Relaxed structures: Fm-3m Cu(111) on C2/m Ni3Sn4(20-1)

15 cells of Cu(111) on 3 of Ni3Sn4(20-1), with [13-4] along [132]; the film is strained by +4.9% and −3.9% in the plane and −0.1% along its normal. The learned potential PET-MAD placed the film on the substrate, for up to three pairs of terminations. DFT then relaxed up to 6 Å on each side of the interface, with the rest of the substrate held and the rest of the film rigid, and the same atoms of each slab alone.

The interface (Cu90Ni27Sn36), relaxed in r2SCAN+rVV10:
153
Lattice="6.0609 6.8793 0 -6.0609 6.8793 0 0 0 38.4" pbc="T T F"
Sn -2.025 2.363 7.352
Sn 2.016 2.363 7.352
Sn -0.005 9.242 7.352
Sn -4.042 4.742 7.568
Sn -0.002 4.742 7.568
Sn 4.039 4.742 7.568
Sn -2.023 6.811 8.925
Sn 2.017 6.811 8.925
Sn -0.003 13.69 8.925
Ni -2.019 4.158 9.332
Ni 2.021 4.158 9.332
Ni 0.001 11.037 9.332
Ni -4.04 8.269 9.689
Ni 0 8.269 9.689
Ni 4.041 8.269 9.689
Ni -4.04 5.6 10.183
Ni 0.001 5.6 10.183
Ni 4.041 5.6 10.183
Sn 0.001 2.888 10.317
Sn -2.02 9.768 10.317
Sn 2.021 9.768 10.317
Sn -2.02 5.071 11.778
Sn 2.021 5.071 11.778
Sn 0 11.951 11.778
Sn -4.041 7.398 12.047
Sn -0.001 7.398 12.047
Sn 4.04 7.398 12.047
Sn 0 2.696 13.353
Sn -2.02 9.575 13.353
Sn 2.02 9.575 13.353
Ni -2.02 6.855 13.686
Ni 2.02 6.855 13.686
Ni 0 13.734 13.686
Ni -2.02 4.15 14.102
Ni 2.02 4.15 14.102
Ni 0 11.029 14.102
Ni -4.041 8.29 14.5
Ni 0.001 8.296 14.518
Ni 4.041 8.29 14.5
Sn -4.038 5.597 14.926
Sn 0 5.601 14.884
Sn 4.038 5.597 14.928
Sn 0 0.838 16.175
Sn -2.026 7.734 16.203
Sn 2.027 7.734 16.202
Sn -2.03 3.241 16.381
Sn 2.033 3.242 16.382
Sn 0.001 10.135 16.404
Ni 0.001 2.677 17.93
Sn -0.001 5.385 17.874
Sn -4.005 5.311 18.034
Sn 4.01 5.307 18.048
Ni -2.034 9.547 17.997
Ni 2.038 9.548 17.998
Ni 0.001 13.63 18.595
Ni -2.035 6.821 18.702
Ni 2.038 6.816 18.692
Ni -1.945 4.112 18.855
Ni 1.944 4.112 18.86
Ni 0.005 10.984 18.904
Sn -4.088 8.384 18.97
Sn 0.004 8.387 18.978
Sn 4.089 8.383 18.97
Cu 0.036 5.234 20.656
Cu -2.369 9.902 20.662
Cu 2.436 9.9 20.685
Cu -1.161 12.164 20.813
Cu 1.226 12.159 20.801
Cu 0.03 0.73 20.941
Cu -2.393 5.289 20.907
Cu 2.459 5.29 20.902
Cu -1.175 3.008 20.977
Cu 1.247 3.005 20.994
Cu 1.265 7.527 21.042
Cu -1.203 7.518 21.052
Cu 0.033 9.861 21.086
Cu -3.582 7.446 21.181
Cu 3.646 7.446 21.191
Cu 0.037 13 22.927
Cu 1.237 1.548 23.026
Cu -1.168 1.552 23.025
Cu -2.401 3.811 22.953
Cu 2.473 3.814 22.955
Cu 0.035 3.863 22.963
Cu -1.173 6.078 22.98
Cu 1.247 6.082 22.974
Cu 0.033 8.39 23.04
Cu -2.378 8.475 23.008
Cu 2.443 8.475 23.011
Cu -1.192 10.723 22.963
Cu 1.262 10.726 22.961
Cu -3.604 6.036 23.052
Cu 3.677 6.033 23.056
Cu 0.035 2.394 25.032
Cu -1.183 4.664 25.017
Cu 1.254 4.666 25.015
Cu 0.037 6.949 25.033
Cu -4.817 6.96 25.026
Cu -2.386 6.97 25.015
Cu 2.458 6.97 25.016
Cu 4.889 6.961 25.025
Cu -3.603 9.261 25.032
Cu -1.173 9.27 25.034
Cu 1.242 9.271 25.034
Cu 3.672 9.26 25.032
Cu 0.035 11.561 24.994
Cu -3.598 4.647 25.05
Cu 3.669 4.647 25.053
Cu 0.035 0.936 27.067
Cu -1.177 3.229 27.067
Cu 1.248 3.229 27.067
Cu -4.814 5.522 27.067
Cu -2.389 5.522 27.067
Cu 0.035 5.522 27.067
Cu 2.46 5.522 27.067
Cu -3.601 7.815 27.067
Cu -1.177 7.815 27.067
Cu 1.247 7.815 27.067
Cu 3.672 7.815 27.067
Cu -2.389 10.108 27.067
Cu 0.035 10.108 27.067
Cu 2.46 10.108 27.067
Cu -1.177 12.401 27.067
Cu -1.178 1.782 29.091
Cu 1.246 1.782 29.091
Cu -2.39 4.075 29.091
Cu 0.034 4.075 29.091
Cu 2.458 4.075 29.091
Cu -3.603 6.368 29.091
Cu -1.178 6.368 29.091
Cu 1.246 6.368 29.091
Cu 3.671 6.368 29.091
Cu -2.39 8.661 29.091
Cu 0.034 8.661 29.091
Cu 2.458 8.661 29.091
Cu -1.178 10.954 29.091
Cu 1.246 10.954 29.091
Cu 0.034 13.247 29.091
Cu 0.035 2.627 31.106
Cu -3.601 4.921 31.106
Cu -1.177 4.921 31.106
Cu 1.247 4.921 31.106
Cu 3.672 4.921 31.106
Cu -4.814 7.214 31.106
Cu -2.389 7.214 31.106
Cu 0.035 7.214 31.106
Cu 2.46 7.214 31.106
Cu 4.884 7.214 31.106
Cu -3.601 9.507 31.106
Cu -1.177 9.507 31.106
Cu 1.247 9.507 31.106
Cu 3.672 9.507 31.106
Cu 0.035 11.8 31.106

The strained slab of Fm-3m Cu(111) alone (Cu90), relaxed in r2SCAN+rVV10:
90
Lattice="6.0609 6.8793 0 -6.0609 6.8793 0 0 0 24" pbc="T T F"
Cu 0.038 0.663 6.947
Cu -1.173 2.957 6.947
Cu 1.252 2.956 6.949
Cu 0.038 5.247 6.95
Cu 2.462 5.247 6.949
Cu -2.386 5.25 6.948
Cu -3.598 7.542 6.948
Cu -1.173 7.543 6.948
Cu 3.674 7.54 6.948
Cu -2.385 9.836 6.948
Cu 0.04 9.834 6.948
Cu 2.463 9.833 6.95
Cu -1.174 12.13 6.947
Cu 1.251 12.126 6.95
Cu 1.25 7.539 6.95
Cu -1.177 1.518 8.963
Cu 1.246 1.515 8.966
Cu -2.386 3.812 8.964
Cu 0.038 3.808 8.966
Cu 2.463 3.806 8.967
Cu -3.599 6.103 8.966
Cu -1.175 6.104 8.966
Cu 1.249 6.101 8.967
Cu 3.674 6.103 8.966
Cu -2.391 8.399 8.965
Cu 0.035 8.397 8.967
Cu 2.46 8.394 8.967
Cu -1.173 10.691 8.965
Cu 1.251 10.688 8.966
Cu 0.037 12.983 8.965
Cu 0.034 2.37 10.989
Cu -3.598 4.665 10.989
Cu -1.174 4.666 10.988
Cu 1.25 4.663 10.989
Cu 3.674 4.666 10.989
Cu -4.813 6.955 10.989
Cu -2.387 6.96 10.989
Cu 0.038 6.958 10.99
Cu 2.461 6.957 10.99
Cu 4.886 6.959 10.989
Cu -3.603 9.248 10.991
Cu -1.177 9.253 10.989
Cu 1.247 9.252 10.99
Cu 3.671 9.254 10.988
Cu 0.038 11.545 10.989
Cu 0.036 0.934 13.013
Cu -1.176 3.227 13.013
Cu 1.248 3.227 13.013
Cu -4.813 5.521 13.013
Cu -2.388 5.521 13.013
Cu 0.036 5.521 13.013
Cu 2.46 5.521 13.013
Cu -3.601 7.814 13.013
Cu -1.176 7.814 13.013
Cu 1.248 7.814 13.013
Cu 3.672 7.814 13.013
Cu -2.388 10.107 13.013
Cu 0.036 10.107 13.013
Cu 2.46 10.107 13.013
Cu -1.176 12.4 13.013
Cu -1.177 1.78 15.038
Cu 1.247 1.78 15.038
Cu -2.39 4.073 15.038
Cu 0.035 4.073 15.038
Cu 2.459 4.073 15.038
Cu -3.602 6.366 15.038
Cu -1.177 6.366 15.038
Cu 1.247 6.366 15.038
Cu 3.671 6.366 15.038
Cu -2.39 8.659 15.038
Cu 0.035 8.659 15.038
Cu 2.459 8.659 15.038
Cu -1.178 10.953 15.038
Cu 1.247 10.953 15.038
Cu 0.035 13.246 15.038
Cu 0.036 2.626 17.053
Cu -3.601 4.919 17.053
Cu -1.176 4.919 17.053
Cu 1.248 4.919 17.053
Cu 3.672 4.919 17.053
Cu -4.813 7.212 17.053
Cu -2.388 7.212 17.053
Cu 0.036 7.212 17.053
Cu 2.46 7.212 17.053
Cu 4.885 7.212 17.053
Cu -3.601 9.505 17.053
Cu -1.176 9.505 17.053
Cu 1.248 9.505 17.053
Cu 3.672 9.505 17.053
Cu 0.036 11.798 17.053

The interface (Cu90Ni27Sn36), relaxed in r2SCAN+rVV10:
153
Lattice="6.0609 6.8793 0 -6.0609 6.8793 0 0 0 38.4" pbc="T T F"
Sn -2.022 3.965 7.22
Sn 2.018 3.965 7.22
Sn -0.002 10.845 7.22
Ni -4.042 8.301 7.762
Ni -0.002 8.301 7.762
Ni 4.039 8.301 7.762
Ni -4.043 5.493 7.875
Ni -0.002 5.493 7.875
Ni 4.038 5.493 7.875
Sn -0.001 0.121 8.344
Sn -2.022 7 8.344
Sn 2.019 7 8.344
Ni -0.002 2.889 8.401
Ni -2.023 9.768 8.401
Ni 2.018 9.768 8.401
Sn -2.022 2.338 10.044
Sn 2.019 2.338 10.044
Sn -0.002 9.218 10.044
Sn -4.041 4.696 10.25
Sn -0.001 4.696 10.25
Sn 4.04 4.696 10.25
Sn -2.021 6.846 11.488
Sn 2.02 6.846 11.488
Sn -0.001 13.726 11.488
Ni -2.02 4.125 11.907
Ni 2.02 4.125 11.907
Ni 0 11.004 11.907
Ni -4.041 8.3 12.324
Ni 0 8.3 12.324
Ni 4.041 8.3 12.324
Ni -4.041 5.595 12.741
Ni 0 5.595 12.741
Ni 4.041 5.595 12.741
Sn 0 2.874 13.073
Sn -2.02 9.753 13.073
Sn 2.02 9.753 13.073
Sn -2.022 5.094 14.359
Sn 2.022 5.096 14.359
Sn -0.001 11.978 14.36
Sn -4.042 7.374 14.682
Sn 0 7.372 14.686
Sn 4.041 7.375 14.681
Sn 0.001 2.68 15.992
Sn -2.019 9.554 15.997
Sn 2.016 9.555 15.996
Ni -2.023 6.817 16.32
Ni 2.022 6.819 16.325
Ni -0.001 13.703 16.334
Ni -2.024 4.163 16.688
Ni 2.025 4.165 16.688
Ni -0.002 11.048 16.689
Ni -4.047 8.325 17.131
Ni 0.001 8.324 17.145
Ni 4.044 8.326 17.128
Sn -4.047 5.584 17.567
Sn 0.001 5.57 17.574
Sn 4.043 5.591 17.568
Sn -2.017 7.635 18.811
Sn 2.01 7.662 18.825
Sn 0.005 0.849 18.854
Sn -2.055 3.246 18.98
Sn 2.072 3.256 18.981
Sn -0.023 10.16 18.985
Cu 0.1 4.372 20.89
Cu 3.738 6.676 20.937
Cu -3.535 6.665 20.96
Cu -2.319 9.041 21.006
Cu 2.525 9.018 21.035
Cu 1.327 11.282 21.01
Cu 1.299 2.043 21.129
Cu -1.095 2.064 21.105
Cu 2.53 4.44 21.15
Cu -1.103 6.632 21.065
Cu 1.308 6.622 21.097
Cu -1.126 11.3 21.06
Cu 0.104 13.485 21.141
Cu -2.324 4.441 21.16
Cu 0.109 8.898 21.189
Cu -2.324 2.934 23.127
Cu 2.53 2.935 23.125
Cu 0.1 2.965 23.113
Cu -1.096 5.232 23.107
Cu 1.301 5.221 23.119
Cu -3.547 5.268 23.085
Cu 3.745 5.277 23.085
Cu -4.737 7.522 23.118
Cu 0.099 7.5 23.14
Cu 4.94 7.533 23.107
Cu -2.327 7.568 23.056
Cu 2.532 7.561 23.071
Cu -1.121 9.83 23.124
Cu 1.324 9.836 23.124
Cu 0.104 12.085 23.133
Cu 0.101 1.502 25.136
Cu -1.113 3.801 25.144
Cu 1.316 3.796 25.147
Cu -4.748 6.087 25.149
Cu -2.323 6.104 25.113
Cu 2.525 6.101 25.121
Cu 4.951 6.091 25.143
Cu -1.113 8.379 25.143
Cu 1.314 8.379 25.142
Cu -2.326 10.694 25.138
Cu 2.529 10.693 25.139
Cu 0.101 6.078 25.162
Cu -3.533 8.38 25.15
Cu 3.736 8.38 25.153
Cu 0.1 10.669 25.152
Cu -1.111 2.356 27.18
Cu 1.313 2.356 27.18
Cu -2.323 4.649 27.18
Cu 0.101 4.649 27.18
Cu 2.525 4.649 27.18
Cu -5.96 6.942 27.18
Cu -3.536 6.942 27.18
Cu -1.111 6.942 27.18
Cu 1.313 6.942 27.18
Cu 3.738 6.942 27.18
Cu -2.323 9.235 27.18
Cu 0.101 9.235 27.18
Cu 2.525 9.235 27.18
Cu -1.111 11.528 27.18
Cu 1.313 11.528 27.18
Cu -2.325 3.202 29.204
Cu 0.1 3.202 29.204
Cu 2.524 3.202 29.204
Cu -3.537 5.495 29.204
Cu -1.113 5.495 29.204
Cu 1.312 5.495 29.204
Cu 3.736 5.495 29.204
Cu -4.749 7.788 29.204
Cu -2.325 7.788 29.204
Cu 0.1 7.788 29.204
Cu 2.524 7.788 29.204
Cu 4.948 7.788 29.204
Cu -1.113 10.081 29.204
Cu 1.312 10.081 29.204
Cu 0.1 12.374 29.204
Cu 0.101 1.754 31.219
Cu -3.536 4.047 31.219
Cu -1.111 4.047 31.219
Cu 1.313 4.047 31.219
Cu -4.748 6.34 31.219
Cu -2.323 6.34 31.219
Cu 0.101 6.34 31.219
Cu 2.525 6.34 31.219
Cu 4.95 6.34 31.219
Cu -3.536 8.633 31.219
Cu -1.111 8.633 31.219
Cu 1.313 8.633 31.219
Cu 3.737 8.633 31.219
Cu -2.323 10.927 31.219
Cu 0.101 10.927 31.219

The interface (Cu90Ni27Sn36), relaxed in r2SCAN+rVV10:
153
Lattice="6.0609 6.8793 0 -6.0609 6.8793 0 0 0 38.4" pbc="T T F"
Sn 0.001 4.444 6.935
Sn -2.019 11.323 6.935
Sn 2.022 11.323 6.935
Sn -2.02 6.759 8.152
Sn 2.02 6.759 8.152
Sn 0 13.638 8.152
Ni -2.019 4.13 8.584
Ni 2.021 4.13 8.584
Ni 0.001 11.009 8.584
Ni -4.04 8.264 8.863
Ni 0.001 8.264 8.863
Ni 4.042 8.264 8.863
Ni -4.04 5.607 9.403
Ni 0.001 5.607 9.403
Ni 4.041 5.607 9.403
Sn 0.001 2.829 9.539
Sn -2.019 9.708 9.539
Sn 2.021 9.708 9.539
Sn -2.02 5.059 10.987
Sn 2.021 5.059 10.987
Sn 0.001 11.938 10.987
Sn -4.041 7.389 11.236
Sn 0 7.389 11.236
Sn 4.04 7.389 11.236
Sn 0 2.696 12.555
Sn -2.02 9.575 12.555
Sn 2.02 9.575 12.555
Ni -2.02 6.855 12.887
Ni 2.02 6.855 12.887
Ni 0 13.734 12.887
Ni -2.02 4.15 13.304
Ni 2.02 4.15 13.304
Ni 0 11.029 13.304
Ni -4.041 8.324 13.72
Ni 0 8.324 13.72
Ni 4.041 8.324 13.72
Sn -4.041 5.603 14.053
Sn 0 5.603 14.053
Sn 4.041 5.603 14.053
Sn 0 0.921 15.41
Sn -2.02 7.812 15.4
Sn 2.021 7.802 15.406
Sn -2.02 3.204 15.637
Sn 2.017 3.216 15.652
Sn 0.004 10.098 15.655
Sn -4.045 5.616 16.939
Sn 0.005 5.617 16.934
Sn 4.042 5.597 16.956
Ni -0.003 2.627 17.338
Ni -2.02 9.521 17.332
Ni 2.024 9.506 17.335
Ni 0.003 0.053 17.825
Ni -2.018 6.938 17.795
Ni 2.017 6.933 17.817
Ni -2.02 4.246 17.885
Ni 2.017 4.237 17.936
Ni 0.006 11.117 17.943
Sn -4.031 8.416 18.791
Sn -0.006 8.42 18.792
Sn 4.038 8.379 18.79
Sn -0.04 4.152 19.428
Sn 2.067 11.016 19.435
Sn -2.023 11.003 19.474
Cu 2.758 7.492 21.239
Cu 5.162 7.493 21.239
Cu 0.285 12.039 21.187
Cu -2.1 2.89 21.288
Cu 1.571 5.171 21.265
Cu 0.323 7.443 21.281
Cu -4.524 7.454 21.271
Cu -2.105 7.458 21.273
Cu -3.327 9.689 21.381
Cu -0.868 9.669 21.408
Cu 0.337 2.808 21.525
Cu -0.903 5.237 21.51
Cu -3.321 5.251 21.547
Cu 1.518 9.684 21.514
Cu 3.961 5.314 21.611
Cu -5.749 6.561 23.274
Cu 1.554 6.58 23.305
Cu -0.896 2.003 23.429
Cu 1.54 1.984 23.445
Cu 2.73 4.279 23.438
Cu -0.891 6.641 23.428
Cu -3.312 6.651 23.447
Cu -2.101 8.89 23.428
Cu 2.758 8.885 23.428
Cu -0.868 11.157 23.434
Cu -2.099 4.277 23.454
Cu 0.338 4.315 23.457
Cu 3.963 6.683 23.492
Cu 0.322 8.861 23.451
Cu 1.516 11.185 23.459
Cu 0.321 1.119 25.429
Cu 2.744 5.742 25.45
Cu -4.529 5.753 25.442
Cu 0.329 5.755 25.442
Cu 1.542 8.005 25.438
Cu -0.881 12.62 25.445
Cu -0.883 3.447 25.466
Cu 1.535 3.44 25.473
Cu -2.099 5.745 25.463
Cu -3.309 8.042 25.475
Cu -0.892 8.036 25.47
Cu 3.961 8.057 25.488
Cu -2.1 10.334 25.456
Cu 0.324 10.318 25.476
Cu 2.744 10.328 25.465
Cu -2.1 2.591 27.497
Cu 0.324 2.591 27.497
Cu -3.312 4.884 27.497
Cu -0.888 4.884 27.497
Cu 1.536 4.884 27.497
Cu 3.961 4.884 27.497
Cu -4.524 7.177 27.497
Cu -2.1 7.177 27.497
Cu 0.324 7.177 27.497
Cu 2.749 7.177 27.497
Cu 5.173 7.177 27.497
Cu -3.312 9.47 27.497
Cu -0.888 9.47 27.497
Cu 1.536 9.47 27.497
Cu 0.324 11.763 27.497
Cu -0.889 1.745 29.521
Cu 1.535 1.745 29.521
Cu -2.101 4.038 29.521
Cu 0.323 4.038 29.521
Cu 2.747 4.038 29.521
Cu -3.313 6.331 29.521
Cu -0.889 6.331 29.521
Cu 1.535 6.331 29.521
Cu 3.96 6.331 29.521
Cu -2.101 8.624 29.521
Cu 0.323 8.624 29.521
Cu 2.747 8.624 29.521
Cu -0.889 10.917 29.521
Cu 1.535 10.917 29.521
Cu 0.323 13.21 29.521
Cu 0.324 0.899 31.537
Cu -0.888 3.192 31.537
Cu 1.536 3.192 31.537
Cu -4.524 5.485 31.537
Cu -2.1 5.485 31.537
Cu 0.324 5.485 31.537
Cu 2.749 5.485 31.537
Cu -3.312 7.778 31.537
Cu -0.888 7.778 31.537
Cu 1.536 7.778 31.537
Cu 3.961 7.778 31.537
Cu -2.1 10.072 31.537
Cu 0.324 10.072 31.537
Cu 2.749 10.072 31.537
Cu -0.888 12.365 31.537
